Relaxed structures from a DFT study of an adlayer of Cp on Co/Si-terminated CoSi(100)

They can include metastable forms and reference structures, such as a clean host or a free molecule. Learned potentials proposed many of the starting structures, and made any amorphous part.

A slab (C5Co48H5Si48), relaxed in rev-vdW-DF2 with the first 48 atoms held:
106
Lattice="12.4992 0 0 -3.1248 9.3744 0 0 0 25" pbc="T T F"
Co 0 2.219 6
Co 6.25 2.219 6
Co 3.125 5.344 6
Co 9.374 5.344 6
Co 0 8.469 6
Co 6.25 8.469 6
Si 0.983 0 6.055
Si 7.232 0 6.055
Si 4.107 3.125 6.055
Si 10.357 3.125 6.055
Si 0.983 6.25 6.055
Si 7.232 6.25 6.055
Si 4.687 0.58 6.874
Si 10.937 0.58 6.874
Co 2.468 1.562 6.929
Co 8.718 1.562 6.929
Si 1.562 3.704 6.874
Si 7.812 3.704 6.874
Co -0.657 4.687 6.929
Co 5.593 4.687 6.929
Si -1.562 6.829 6.874
Si 4.687 6.829 6.874
Co 2.468 7.812 6.929
Co 8.718 7.812 6.929
Co 4.687 2.468 8.21
Co 10.937 2.468 8.21
Co 1.562 5.593 8.21
Co 7.812 5.593 8.21
Co -1.562 8.718 8.21
Co 4.687 8.718 8.21
Si 0.58 1.562 8.264
Si 6.829 1.562 8.264
Si 3.704 4.687 8.264
Si 9.954 4.687 8.264
Si 0.58 7.812 8.264
Si 6.829 7.812 8.264
Co 5.344 0 9.139
Co 11.594 0 9.139
Si 3.125 0.983 9.084
Si 9.374 0.983 9.084
Co 2.219 3.125 9.139
Co 8.469 3.125 9.139
Si 0 4.107 9.084
Si 6.25 4.107 9.084
Co -0.906 6.25 9.139
Co 5.344 6.25 9.139
Si 3.125 7.232 9.084
Si 9.374 7.232 9.084
Co 0.017 2.216 10.424
Co 6.266 2.225 10.421
Co 3.135 5.341 10.426
Co 9.389 5.337 10.422
Co 0.01 8.465 10.424
Co 6.262 8.476 10.427
Si 7.235 0.006 10.493
Si 4.11 3.126 10.495
Si 10.36 3.128 10.487
Si 0.981 6.248 10.494
Si 7.23 6.237 10.489
Si -2.139 9.371 10.495
Si 4.691 0.573 11.298
Si 10.957 0.565 11.298
Co 2.491 1.539 11.311
Co 8.732 1.556 11.341
Si 1.569 3.696 11.306
Si 7.831 3.677 11.343
Co -0.641 4.658 11.31
Co 5.6 4.659 11.328
Si -1.558 6.813 11.301
Si 4.689 6.834 11.291
Co 2.481 7.791 11.305
Co 8.732 7.774 11.303
Co 4.745 2.489 12.61
Co 10.996 2.48 12.593
Co 1.605 5.618 12.612
Co 7.828 5.573 12.586
Co -1.518 8.729 12.612
Co 4.734 8.759 12.613
Si 0.62 1.542 12.844
Si 6.853 1.561 12.818
Si 3.728 4.674 12.839
Si 6.869 7.786 12.846
Si 9.963 4.643 12.857
Si 0.607 7.795 12.851
Co 2.214 3.074 13.412
Co -0.921 6.19 13.401
Co 5.321 6.236 13.365
Co 2.21 9.329 13.399
Co 8.486 9.305 13.396
Si 3.224 0.949 13.469
Si 9.512 0.904 13.462
Si 0.093 4.071 13.471
Si 3.216 7.209 13.454
Si 9.458 7.159 13.456
Co 8.527 2.98 13.554
Si 6.296 4.086 13.584
C 7.576 2.837 15.452
H 7.417 1.775 15.637
C 6.458 3.832 15.574
C 8.791 3.536 15.678
H 9.752 3.066 15.884
H 5.493 3.514 15.983
C 8.463 4.897 16.056
C 7.104 5.06 16.053
H 9.198 5.666 16.29
H 6.571 5.99 16.253

A slab (C5Co48H5Si48), relaxed in rev-vdW-DF2 with the first 48 atoms held:
106
Lattice="12.4992 0 0 -3.1248 9.3744 0 0 0 25" pbc="T T F"
Co 0 2.219 6
Co 6.25 2.219 6
Co 3.125 5.344 6
Co 9.374 5.344 6
Co 0 8.469 6
Co 6.25 8.469 6
Si 0.983 0 6.055
Si 7.232 0 6.055
Si 4.107 3.125 6.055
Si 10.357 3.125 6.055
Si 0.983 6.25 6.055
Si 7.232 6.25 6.055
Si 4.687 0.58 6.874
Si 10.937 0.58 6.874
Co 2.468 1.562 6.929
Co 8.718 1.562 6.929
Si 1.562 3.704 6.874
Si 7.812 3.704 6.874
Co -0.657 4.687 6.929
Co 5.593 4.687 6.929
Si -1.562 6.829 6.874
Si 4.687 6.829 6.874
Co 2.468 7.812 6.929
Co 8.718 7.812 6.929
Co 4.687 2.468 8.21
Co 10.937 2.468 8.21
Co 1.562 5.593 8.21
Co 7.812 5.593 8.21
Co -1.562 8.718 8.21
Co 4.687 8.718 8.21
Si 0.58 1.562 8.264
Si 6.829 1.562 8.264
Si 3.704 4.687 8.264
Si 9.954 4.687 8.264
Si 0.58 7.812 8.264
Si 6.829 7.812 8.264
Co 5.344 0 9.139
Co 11.594 0 9.139
Si 3.125 0.983 9.084
Si 9.374 0.983 9.084
Co 2.219 3.125 9.139
Co 8.469 3.125 9.139
Si 0 4.107 9.084
Si 6.25 4.107 9.084
Co -0.906 6.25 9.139
Co 5.344 6.25 9.139
Si 3.125 7.232 9.084
Si 9.374 7.232 9.084
Co 0.014 2.216 10.423
Co 6.259 2.216 10.426
Co 3.141 5.342 10.424
Co 9.389 5.359 10.431
Co 0.012 8.465 10.42
Co 6.263 8.469 10.423
Si 4.107 3.122 10.495
Si 10.36 3.123 10.482
Si 0.986 6.247 10.492
Si 7.236 6.256 10.498
Si -2.148 9.368 10.497
Si 4.108 9.372 10.493
Si 4.691 0.566 11.303
Si 10.957 0.57 11.327
Co 2.48 1.526 11.311
Co 8.727 1.546 11.299
Si 1.576 3.686 11.3
Si 7.815 3.7 11.302
Co -0.634 4.65 11.306
Co 5.611 4.664 11.308
Si -1.546 6.81 11.302
Si 4.695 6.823 11.301
Co 2.487 7.784 11.312
Co 8.726 7.797 11.377
Co 4.731 2.483 12.612
Co 10.976 2.502 12.595
Co 1.627 5.605 12.602
Co 7.863 5.608 12.609
Co -1.541 8.701 12.598
Co 4.74 8.749 12.616
Si 6.855 1.551 12.841
Si 9.98 4.682 12.837
Si 0.605 7.797 12.843
Si 6.857 7.795 12.811
Si 0.599 1.52 12.861
Si 3.746 4.665 12.85
Si 9.449 0.974 13.435
Co 2.218 3.061 13.399
Co 8.458 3.082 13.415
Co -0.851 6.162 13.375
Co 5.341 6.205 13.403
Co 2.21 9.321 13.408
Si 3.208 0.929 13.467
Si 0.117 4.041 13.46
Si 6.343 4.08 13.47
Si 3.231 7.197 13.471
Co 8.446 9.332 13.529
Si 9.506 7.132 13.606
C 8.198 8.406 15.45
C 9.187 7.294 15.598
H 7.129 8.247 15.586
C 12.009 0.25 15.686
H 11.53 1.21 15.876
H 8.86 6.322 15.984
C -2.097 7.939 16.107
C -2.262 9.298 16.101
H 1.627 0.661 16.346
H -1.168 7.41 16.317

A slab (C5Co48H5Si48), relaxed in rev-vdW-DF2 with the first 48 atoms held:
106
Lattice="12.4992 0 0 -3.1248 9.3744 0 0 0 25" pbc="T T F"
Co 0 2.219 6
Co 6.25 2.219 6
Co 3.125 5.344 6
Co 9.374 5.344 6
Co 0 8.469 6
Co 6.25 8.469 6
Si 0.983 0 6.055
Si 7.232 0 6.055
Si 4.107 3.125 6.055
Si 10.357 3.125 6.055
Si 0.983 6.25 6.055
Si 7.232 6.25 6.055
Si 4.687 0.58 6.874
Si 10.937 0.58 6.874
Co 2.468 1.562 6.929
Co 8.718 1.562 6.929
Si 1.562 3.704 6.874
Si 7.812 3.704 6.874
Co -0.657 4.687 6.929
Co 5.593 4.687 6.929
Si -1.562 6.829 6.874
Si 4.687 6.829 6.874
Co 2.468 7.812 6.929
Co 8.718 7.812 6.929
Co 4.687 2.468 8.21
Co 10.937 2.468 8.21
Co 1.562 5.593 8.21
Co 7.812 5.593 8.21
Co -1.562 8.718 8.21
Co 4.687 8.718 8.21
Si 0.58 1.562 8.264
Si 6.829 1.562 8.264
Si 3.704 4.687 8.264
Si 9.954 4.687 8.264
Si 0.58 7.812 8.264
Si 6.829 7.812 8.264
Co 5.344 0 9.139
Co 11.594 0 9.139
Si 3.125 0.983 9.084
Si 9.374 0.983 9.084
Co 2.219 3.125 9.139
Co 8.469 3.125 9.139
Si 0 4.107 9.084
Si 6.25 4.107 9.084
Co -0.906 6.25 9.139
Co 5.344 6.25 9.139
Si 3.125 7.232 9.084
Si 9.374 7.232 9.084
Co 0.013 2.224 10.426
Co 6.26 2.215 10.427
Co 3.142 5.343 10.424
Co 9.39 5.348 10.423
Co 0.011 8.462 10.421
Co 6.26 8.468 10.427
Si 7.231 0 10.495
Si 4.11 3.121 10.494
Si 10.36 3.13 10.491
Si 0.985 6.25 10.485
Si 7.233 6.253 10.489
Si -2.144 9.364 10.493
Si 4.689 0.564 11.303
Si 10.941 0.582 11.295
Co 2.483 1.528 11.305
Co 8.731 1.545 11.31
Si 1.582 3.691 11.295
Si 7.817 3.694 11.302
Co -0.641 4.681 11.33
Co 5.609 4.662 11.309
Si -1.549 6.806 11.333
Si 4.696 6.822 11.306
Co 2.484 7.782 11.31
Co 8.727 7.782 11.328
Co 4.729 2.481 12.613
Co 10.986 2.511 12.61
Co 1.623 5.607 12.595
Co 7.857 5.611 12.592
Co -1.543 8.696 12.597
Co 4.728 8.744 12.615
Si 3.742 4.67 12.847
Si 9.969 4.697 12.811
Si 0.593 7.762 12.829
Si 6.853 7.8 12.839
Si 0.623 1.531 12.854
Si 6.854 1.544 12.852
Co 2.226 3.066 13.395
Co 8.461 3.083 13.417
Si 0.124 4.038 13.448
Co 5.341 6.2 13.412
Co 2.197 9.313 13.407
Co 8.451 9.352 13.371
Si 3.202 0.917 13.462
Si 9.47 0.963 13.459
Si 6.344 4.075 13.466
Co -0.869 6.129 13.55
Si 3.22 7.193 13.471
Si 9.424 7.194 13.601
C -1.384 6.862 15.441
C 9.611 6.948 15.571
H -0.745 7.729 15.607
C -1.006 5.516 15.689
C 10.286 4.772 16.044
H -0.003 5.218 15.995
C 9.206 5.605 16.012
H 9.188 7.815 16.094
H 8.171 5.315 16.191
H 10.265 3.707 16.275

A slab (C5Co48H5Si48), relaxed in rev-vdW-DF2 with the first 48 atoms held:
106
Lattice="12.4992 0 0 -3.1248 9.3744 0 0 0 25" pbc="T T F"
Co 0 2.219 6
Co 6.25 2.219 6
Co 3.125 5.344 6
Co 9.374 5.344 6
Co 0 8.469 6
Co 6.25 8.469 6
Si 0.983 0 6.055
Si 7.232 0 6.055
Si 4.107 3.125 6.055
Si 10.357 3.125 6.055
Si 0.983 6.25 6.055
Si 7.232 6.25 6.055
Si 4.687 0.58 6.874
Si 10.937 0.58 6.874
Co 2.468 1.562 6.929
Co 8.718 1.562 6.929
Si 1.562 3.704 6.874
Si 7.812 3.704 6.874
Co -0.657 4.687 6.929
Co 5.593 4.687 6.929
Si -1.562 6.829 6.874
Si 4.687 6.829 6.874
Co 2.468 7.812 6.929
Co 8.718 7.812 6.929
Co 4.687 2.468 8.21
Co 10.937 2.468 8.21
Co 1.562 5.593 8.21
Co 7.812 5.593 8.21
Co -1.562 8.718 8.21
Co 4.687 8.718 8.21
Si 0.58 1.562 8.264
Si 6.829 1.562 8.264
Si 3.704 4.687 8.264
Si 9.954 4.687 8.264
Si 0.58 7.812 8.264
Si 6.829 7.812 8.264
Co 5.344 0 9.139
Co 11.594 0 9.139
Si 3.125 0.983 9.084
Si 9.374 0.983 9.084
Co 2.219 3.125 9.139
Co 8.469 3.125 9.139
Si 0 4.107 9.084
Si 6.25 4.107 9.084
Co -0.906 6.25 9.139
Co 5.344 6.25 9.139
Si 3.125 7.232 9.084
Si 9.374 7.232 9.084
Co 0.015 2.218 10.427
Co 6.266 2.231 10.427
Co 3.141 5.343 10.425
Co 9.387 5.339 10.421
Co 0.009 8.468 10.426
Co 6.263 8.462 10.424
Si 4.113 3.135 10.494
Si 10.359 3.124 10.495
Si 0.983 6.247 10.491
Si 7.229 6.24 10.501
Si -2.143 9.373 10.495
Si 4.11 9.372 10.48
Si 4.691 0.574 11.299
Si 10.95 0.563 11.3
Co 2.482 1.541 11.313
Co 8.737 1.526 11.304
Si 1.573 3.697 11.306
Si 7.823 3.689 11.303
Co -0.635 4.66 11.314
Si -1.558 6.816 11.303
Si 4.705 6.821 11.317
Co 2.473 7.798 11.292
Co 8.733 7.777 11.312
Co 5.609 4.674 11.37
Co 4.734 2.479 12.594
Co 10.995 2.481 12.605
Co 1.618 5.625 12.613
Co 7.838 5.58 12.614
Co -1.521 8.733 12.613
Co 4.722 8.75 12.594
Si 6.855 1.558 12.839
Si 3.738 4.671 12.817
Si 0.606 7.802 12.844
Si 6.838 7.772 12.827
Si 0.615 1.539 12.856
Si 9.981 4.673 12.85
Co 8.507 3.05 13.374
Co 2.218 3.081 13.418
Co -0.91 6.195 13.406
Si 3.196 7.216 13.426
Co 2.212 9.329 13.415
Co 8.458 9.307 13.403
Si 3.22 0.949 13.468
Si 9.48 0.922 13.454
Si 0.107 4.075 13.475
Co 5.311 6.21 13.538
Si 9.461 7.177 13.467
Si 6.359 4.01 13.623
C 6.038 5.667 15.479
C 6.038 4.167 15.584
H 6.941 6.264 15.603
C 4.721 6.12 15.721
C 4.671 3.83 16.007
H 4.469 7.146 15.986
H 6.874 3.682 16.104
C 3.904 4.959 16.06
H 4.321 2.812 16.169
H 2.838 4.998 16.281

A slab (C5Co48H5Si48), relaxed in rev-vdW-DF2 with the first 48 atoms held:
106
Lattice="12.4992 0 0 -3.1248 9.3744 0 0 0 25" pbc="T T F"
Co 0 2.219 6
Co 6.25 2.219 6
Co 3.125 5.344 6
Co 9.374 5.344 6
Co 0 8.469 6
Co 6.25 8.469 6
Si 0.983 0 6.055
Si 7.232 0 6.055
Si 4.107 3.125 6.055
Si 10.357 3.125 6.055
Si 0.983 6.25 6.055
Si 7.232 6.25 6.055
Si 4.687 0.58 6.874
Si 10.937 0.58 6.874
Co 2.468 1.562 6.929
Co 8.718 1.562 6.929
Si 1.562 3.704 6.874
Si 7.812 3.704 6.874
Co -0.657 4.687 6.929
Co 5.593 4.687 6.929
Si -1.562 6.829 6.874
Si 4.687 6.829 6.874
Co 2.468 7.812 6.929
Co 8.718 7.812 6.929
Co 4.687 2.468 8.21
Co 10.937 2.468 8.21
Co 1.562 5.593 8.21
Co 7.812 5.593 8.21
Co -1.562 8.718 8.21
Co 4.687 8.718 8.21
Si 0.58 1.562 8.264
Si 6.829 1.562 8.264
Si 3.704 4.687 8.264
Si 9.954 4.687 8.264
Si 0.58 7.812 8.264
Si 6.829 7.812 8.264
Co 5.344 0 9.139
Co 11.594 0 9.139
Si 3.125 0.983 9.084
Si 9.374 0.983 9.084
Co 2.219 3.125 9.139
Co 8.469 3.125 9.139
Si 0 4.107 9.084
Si 6.25 4.107 9.084
Co -0.906 6.25 9.139
Co 5.344 6.25 9.139
Si 3.125 7.232 9.084
Si 9.374 7.232 9.084
Co -0.008 2.205 10.446
Co 6.266 2.213 10.43
Co 3.134 5.334 10.417
Co 9.383 5.341 10.431
Co 0.012 8.466 10.419
Co 6.271 8.485 10.424
Si 0.986 -0.001 10.491
Si 7.23 0.008 10.479
Si 4.112 3.119 10.487
Si 10.352 3.111 10.529
Si 0.982 6.253 10.482
Si 7.235 6.255 10.483
Si 4.692 0.57 11.303
Si 10.973 0.586 11.31
Co 2.489 1.536 11.302
Si 1.571 3.695 11.289
Si 7.821 3.697 11.321
Co -0.645 4.648 11.311
Co 5.611 4.658 11.304
Si -1.553 6.822 11.293
Si 4.687 6.795 11.291
Co 2.474 7.788 11.303
Co 8.726 7.81 11.333
Co 8.745 1.558 11.363
Co 4.727 2.497 12.612
Co 1.62 5.625 12.588
Co 7.841 5.622 12.603
Co -1.517 8.725 12.607
Co 4.686 8.677 12.557
Si 0.655 1.524 12.834
Si 6.831 1.566 12.834
Co 10.958 2.438 12.801
Si 3.732 4.673 12.832
Si 9.955 4.707 12.787
Si 6.857 7.753 12.815
Si 0.613 7.799 12.857
Si 9.338 0.73 13.394
Co 2.209 3.082 13.402
Si 0.129 4.102 13.43
Co -0.918 6.194 13.391
Co 5.328 6.185 13.418
Co 2.208 9.33 13.405
Si 3.216 0.95 13.48
Co 8.487 3.07 13.511
Si 6.346 4.08 13.47
Si 3.197 7.186 13.476
Si 9.476 7.184 13.484
Co 8.47 9.33 13.481
C 10.911 2.556 15.018
C 10.719 1.106 15.082
C 9.627 3.202 15.32
H 11.53 0.393 15.394
C 9.285 0.879 15.36
H -0.654 2.974 15.403
C 8.644 2.197 15.516
H 9.55 4.23 15.674
H 5.788 9.33 15.805
H 7.681 2.342 16.003

A slab (C10Co48H10Si48), relaxed in rev-vdW-DF2 with the first 48 atoms held:
116
Lattice="12.4992 0 0 -3.1248 9.3744 0 0 0 25" pbc="T T F"
Co 0 2.219 6
Co 6.25 2.219 6
Co 3.125 5.344 6
Co 9.374 5.344 6
Co 0 8.469 6
Co 6.25 8.469 6
Si 0.983 0 6.055
Si 7.232 0 6.055
Si 4.107 3.125 6.055
Si 10.357 3.125 6.055
Si 0.983 6.25 6.055
Si 7.232 6.25 6.055
Si 4.687 0.58 6.874
Si 10.937 0.58 6.874
Co 2.468 1.562 6.929
Co 8.718 1.562 6.929
Si 1.562 3.704 6.874
Si 7.812 3.704 6.874
Co -0.657 4.687 6.929
Co 5.593 4.687 6.929
Si -1.562 6.829 6.874
Si 4.687 6.829 6.874
Co 2.468 7.812 6.929
Co 8.718 7.812 6.929
Co 4.687 2.468 8.21
Co 10.937 2.468 8.21
Co 1.562 5.593 8.21
Co 7.812 5.593 8.21
Co -1.562 8.718 8.21
Co 4.687 8.718 8.21
Si 0.58 1.562 8.264
Si 6.829 1.562 8.264
Si 3.704 4.687 8.264
Si 9.954 4.687 8.264
Si 0.58 7.812 8.264
Si 6.829 7.812 8.264
Co 5.344 0 9.139
Co 11.594 0 9.139
Si 3.125 0.983 9.084
Si 9.374 0.983 9.084
Co 2.219 3.125 9.139
Co 8.469 3.125 9.139
Si 0 4.107 9.084
Si 6.25 4.107 9.084
Co -0.906 6.25 9.139
Co 5.344 6.25 9.139
Si 3.125 7.232 9.084
Si 9.374 7.232 9.084
Co 0.023 2.225 10.42
Co 6.272 2.225 10.42
Co 3.136 5.336 10.421
Co 9.386 5.336 10.421
Co 0.009 8.477 10.425
Co 6.258 8.477 10.424
Si 0.986 0.005 10.496
Si 7.236 0.005 10.496
Si 4.111 3.13 10.489
Si 10.361 3.13 10.489
Si 0.978 6.237 10.49
Si 7.228 6.237 10.49
Si 4.705 0.567 11.293
Si 10.955 0.567 11.293
Co 2.489 1.559 11.344
Co 8.739 1.559 11.344
Si 1.579 3.677 11.346
Si 7.829 3.677 11.346
Co -0.652 4.657 11.325
Co 5.597 4.657 11.325
Si -1.565 6.829 11.286
Si 4.684 6.829 11.286
Co 2.476 7.778 11.296
Co 8.725 7.778 11.295
Co 4.756 2.481 12.594
Co 11.006 2.48 12.594
Co 1.573 5.573 12.588
Co 7.823 5.573 12.588
Co -1.52 8.749 12.614
Co 4.729 8.749 12.614
Si 0.613 1.558 12.829
Si 6.863 1.558 12.828
Si 3.706 4.646 12.852
Si 9.955 4.646 12.852
Si 0.616 7.785 12.858
Si 6.866 7.785 12.858
Co -0.942 6.231 13.355
Co 5.308 6.231 13.355
Si 3.199 7.17 13.439
Si 9.449 7.17 13.439
Co 2.234 9.31 13.386
Co 8.483 9.31 13.386
Si 3.265 0.899 13.461
Si 9.514 0.899 13.46
Co 2.28 2.971 13.563
Co 8.53 2.97 13.563
Si 0.033 4.095 13.58
Si 6.283 4.096 13.581
C 1.295 2.818 15.443
C 7.545 2.816 15.443
H 1.101 1.761 15.624
H 7.347 1.76 15.623
C 0.212 3.85 15.568
C 6.464 3.851 15.568
C 2.534 3.472 15.675
C 8.785 3.467 15.675
H 9.714 2.947 15.906
H 3.464 2.956 15.906
H -0.749 3.562 16.006
H 5.503 3.565 16.008
C 2.252 4.844 16.062
C 8.508 4.839 16.062
C 0.901 5.055 16.053
C 7.158 5.054 16.053
H 0.401 6.005 16.246
H 6.661 6.006 16.247
H 3.012 5.589 16.297
H 9.27 5.582 16.297

A slab (C10Co48H10Si48), relaxed in rev-vdW-DF2 with the first 48 atoms held:
116
Lattice="12.4992 0 0 -3.1248 9.3744 0 0 0 25" pbc="T T F"
Co 0 2.219 6
Co 6.25 2.219 6
Co 3.125 5.344 6
Co 9.374 5.344 6
Co 0 8.469 6
Co 6.25 8.469 6
Si 0.983 0 6.055
Si 7.232 0 6.055
Si 4.107 3.125 6.055
Si 10.357 3.125 6.055
Si 0.983 6.25 6.055
Si 7.232 6.25 6.055
Si 4.687 0.58 6.874
Si 10.937 0.58 6.874
Co 2.468 1.562 6.929
Co 8.718 1.562 6.929
Si 1.562 3.704 6.874
Si 7.812 3.704 6.874
Co -0.657 4.687 6.929
Co 5.593 4.687 6.929
Si -1.562 6.829 6.874
Si 4.687 6.829 6.874
Co 2.468 7.812 6.929
Co 8.718 7.812 6.929
Co 4.687 2.468 8.21
Co 10.937 2.468 8.21
Co 1.562 5.593 8.21
Co 7.812 5.593 8.21
Co -1.562 8.718 8.21
Co 4.687 8.718 8.21
Si 0.58 1.562 8.264
Si 6.829 1.562 8.264
Si 3.704 4.687 8.264
Si 9.954 4.687 8.264
Si 0.58 7.812 8.264
Si 6.829 7.812 8.264
Co 5.344 0 9.139
Co 11.594 0 9.139
Si 3.125 0.983 9.084
Si 9.374 0.983 9.084
Co 2.219 3.125 9.139
Co 8.469 3.125 9.139
Si 0 4.107 9.084
Si 6.25 4.107 9.084
Co -0.906 6.25 9.139
Co 5.344 6.25 9.139
Si 3.125 7.232 9.084
Si 9.374 7.232 9.084
Co 0.013 2.215 10.423
Co 6.263 2.215 10.423
Co 3.144 5.359 10.428
Co 9.393 5.359 10.428
Co 0.016 8.467 10.416
Co 6.266 8.467 10.416
Si 4.11 3.12 10.485
Si 10.36 3.12 10.485
Si 0.989 6.255 10.496
Si 7.239 6.255 10.496
Si -2.147 9.366 10.496
Si 4.102 9.366 10.497
Si 4.706 0.565 11.327
Si 10.956 0.565 11.327
Co 2.474 1.536 11.297
Co 8.724 1.535 11.298
Si 1.574 3.69 11.298
Si 7.823 3.69 11.298
Co -0.632 4.65 11.303
Co 5.617 4.651 11.303
Si -1.545 6.81 11.301
Si 4.704 6.81 11.301
Co 2.479 7.794 11.377
Co 8.729 7.794 11.377
Co 4.724 2.493 12.595
Co 10.973 2.493 12.596
Co 1.63 5.597 12.599
Co 7.88 5.596 12.599
Co -1.531 8.707 12.599
Co 4.718 8.708 12.6
Si 3.743 4.678 12.847
Si 9.992 4.678 12.847
Si 0.605 7.799 12.813
Si 6.855 7.8 12.814
Si 0.599 1.528 12.863
Si 6.849 1.528 12.863
Si 3.187 0.949 13.431
Si 9.438 0.949 13.431
Co 2.216 3.068 13.407
Co 8.466 3.068 13.407
Co -0.849 6.168 13.372
Co 5.401 6.168 13.373
Si 0.113 4.048 13.456
Si 6.363 4.048 13.456
Co 2.205 9.33 13.526
Co 8.457 9.329 13.525
Si 3.261 7.134 13.606
Si 9.51 7.134 13.605
C 1.963 8.435 15.456
C 8.216 8.44 15.457
C 2.909 7.289 15.604
C 9.158 7.289 15.603
H 0.888 8.32 15.592
H 7.141 8.329 15.596
C 5.82 0.253 15.688
C 12.08 0.253 15.688
H 5.382 1.234 15.864
H 11.646 1.237 15.863
H 2.547 6.32 15.965
H 8.792 6.321 15.964
C -2.106 7.879 16.126
C 4.141 7.885 16.128
C -2.208 9.244 16.112
C 4.033 9.249 16.113
H 1.709 0.575 16.361
H 7.946 0.585 16.364
H -1.208 7.301 16.351
H 5.042 7.311 16.355

A slab (C10Co48H10Si48), relaxed in rev-vdW-DF2 with the first 48 atoms held:
116
Lattice="12.4992 0 0 -3.1248 9.3744 0 0 0 25" pbc="T T F"
Co 0 2.219 6
Co 6.25 2.219 6
Co 3.125 5.344 6
Co 9.374 5.344 6
Co 0 8.469 6
Co 6.25 8.469 6
Si 0.983 0 6.055
Si 7.232 0 6.055
Si 4.107 3.125 6.055
Si 10.357 3.125 6.055
Si 0.983 6.25 6.055
Si 7.232 6.25 6.055
Si 4.687 0.58 6.874
Si 10.937 0.58 6.874
Co 2.468 1.562 6.929
Co 8.718 1.562 6.929
Si 1.562 3.704 6.874
Si 7.812 3.704 6.874
Co -0.657 4.687 6.929
Co 5.593 4.687 6.929
Si -1.562 6.829 6.874
Si 4.687 6.829 6.874
Co 2.468 7.812 6.929
Co 8.718 7.812 6.929
Co 4.687 2.468 8.21
Co 10.937 2.468 8.21
Co 1.562 5.593 8.21
Co 7.812 5.593 8.21
Co -1.562 8.718 8.21
Co 4.687 8.718 8.21
Si 0.58 1.562 8.264
Si 6.829 1.562 8.264
Si 3.704 4.687 8.264
Si 9.954 4.687 8.264
Si 0.58 7.812 8.264
Si 6.829 7.812 8.264
Co 5.344 0 9.139
Co 11.594 0 9.139
Si 3.125 0.983 9.084
Si 9.374 0.983 9.084
Co 2.219 3.125 9.139
Co 8.469 3.125 9.139
Si 0 4.107 9.084
Si 6.25 4.107 9.084
Co -0.906 6.25 9.139
Co 5.344 6.25 9.139
Si 3.125 7.232 9.084
Si 9.374 7.232 9.084
Co 0.013 2.215 10.422
Co 6.257 2.213 10.42
Co 3.134 5.348 10.423
Co 9.384 5.353 10.427
Co 0.02 8.471 10.422
Co 6.274 8.476 10.418
Si 0.985 0.007 10.484
Si 7.236 0.004 10.484
Si 4.102 3.112 10.497
Si 10.354 3.115 10.491
Si 0.987 6.252 10.494
Si 7.236 6.255 10.496
Si 4.697 0.556 11.334
Si 10.956 0.557 11.344
Co 2.476 1.528 11.326
Co 8.723 1.532 11.321
Si 1.565 3.699 11.293
Si 7.807 3.705 11.289
Co -0.648 4.658 11.303
Co 5.602 4.656 11.298
Si -1.545 6.813 11.298
Si 4.704 6.816 11.288
Co 2.489 7.808 11.331
Co 8.729 7.81 11.345
Co 4.7 2.443 12.603
Co 10.945 2.452 12.59
Co 1.608 5.623 12.611
Co 7.852 5.627 12.616
Co -1.509 8.726 12.577
Co 4.757 8.729 12.585
Si 6.838 1.519 12.823
Si 0.605 7.818 12.816
Si 6.861 7.809 12.831
Si 0.581 1.525 12.852
Si 3.745 4.652 12.869
Si 9.987 4.662 12.858
Co 2.192 3.09 13.369
Co 8.428 3.105 13.361
Si 0.081 4.05 13.444
Si 6.32 4.053 13.444
Co -0.893 6.19 13.406
Co 5.348 6.194 13.385
Si 3.253 7.159 13.441
Si 9.505 7.162 13.464
Si 3.163 0.933 13.61
Si 9.403 0.958 13.567
Co 8.519 9.242 13.564
Co 2.265 9.254 13.551
C 4.872 0.611 15.432
C 7.547 9.107 15.458
C 3.366 0.636 15.579
C 9.533 0.703 15.562
H 5.473 1.505 15.599
C 11.868 0.464 15.68
H 7.412 8.043 15.654
C 2.189 8.654 15.666
H 0.337 0.022 15.899
H 8.568 0.368 15.959
C 11.506 1.82 16.048
C 10.143 1.949 16.04
C 1.018 7.861 16.04
H 3.204 8.398 15.971
C -0.096 8.645 16.02
H 2.922 1.477 16.128
H 9.586 2.868 16.226
H -1.107 8.292 16.217
H -0.279 2.611 16.272
H 1.043 6.795 16.266
